Relaxed structures from a DFT study of Gd on Zr's site in HfZrO4 (P-1)

They can include metastable forms and reference structures, such as a clean host or a free molecule. Learned potentials proposed many of the starting structures, and made any amorphous part.

A periodic cell (GdHf12O48Zr11, net moment 1 μB), relaxed in DD-RSH-CAM:
72
Lattice="-6.0065 5.1987 -5.2178 -6.0416 -5.2094 -5.2139 -3.3502 0.0228 10.493" pbc="T T T"
O -8.398 -0.902 -7.057
Gd -10.328 0.087 -6.732
Hf -7.348 -2.411 -6.298
O -8.976 1.804 -5.978
O -11.03 -1.41 -5.217
O -6.25 -3.949 -5.112
O -6.259 1.279 -5.096
O -11.38 1.315 -4.997
O -8.129 -1.731 -4.418
O -8.085 3.507 -4.424
Hf -9.846 -2.827 -4.101
Hf -9.841 2.44 -4.031
Zr -12.065 -0.235 -3.663
Zr -6.926 -0.238 -3.692
O -8.645 0.89 -3.454
O -5.446 3.752 -2.762
O -10.485 -1.336 -2.682
O -5.342 -1.337 -2.712
O -5.916 -3.801 -2.543
O -5.799 1.287 -2.46
O -10.915 1.363 -2.421
O -2.533 -0.968 -1.82
O -12.787 -0.878 -1.775
O -7.672 -0.891 -1.819
O -7.651 4.323 -1.775
Zr -9.383 0.199 -1.493
Zr -4.231 0.199 -1.495
Zr -14.462 0.273 -1.471
Hf -6.473 -2.389 -1.072
Hf -6.502 2.77 -1.059
O -8.187 -3.475 -0.752
O -8.194 1.696 -0.766
O -3.04 1.704 -0.774
O -10.052 -1.261 -0.085
O -4.876 -1.304 -0.096
O -5.359 1.22 0.142
O -10.48 1.283 0.164
O -7.224 -1.685 0.798
O -7.269 3.509 0.816
O -12.362 -1.716 0.855
Hf -8.926 -2.796 1.128
Hf -8.932 2.394 1.125
Zr -0.925 -0.202 1.531
Zr -11.161 -0.205 1.566
Zr -6.05 -0.209 1.552
O -12.818 0.949 1.79
O -2.633 0.872 1.849
O -7.736 -4.285 1.866
O -7.726 0.911 1.859
O -9.515 -1.331 2.514
O -4.469 -1.321 2.542
O -9.554 3.905 2.537
O -10.054 -3.848 2.78
O -10.011 1.394 2.787
O -4.916 1.363 2.773
O -6.767 -0.867 3.436
Zr -8.476 0.217 3.738
Zr -3.336 0.244 3.748
Hf -5.587 -2.361 4.197
Hf -5.575 2.825 4.181
Hf -10.544 2.915 4.182
O -7.305 -3.429 4.459
O -7.287 1.722 4.485
O -4.022 -1.25 5.147
O -9.078 3.979 5.147
O -9.157 -1.246 5.165
O -4.46 1.29 5.388
O -6.343 -1.664 6.045
Hf -8.053 -2.8 6.367
Hf -8.021 2.369 6.372
Zr -5.136 -0.201 6.783
O -6.824 0.906 7.125
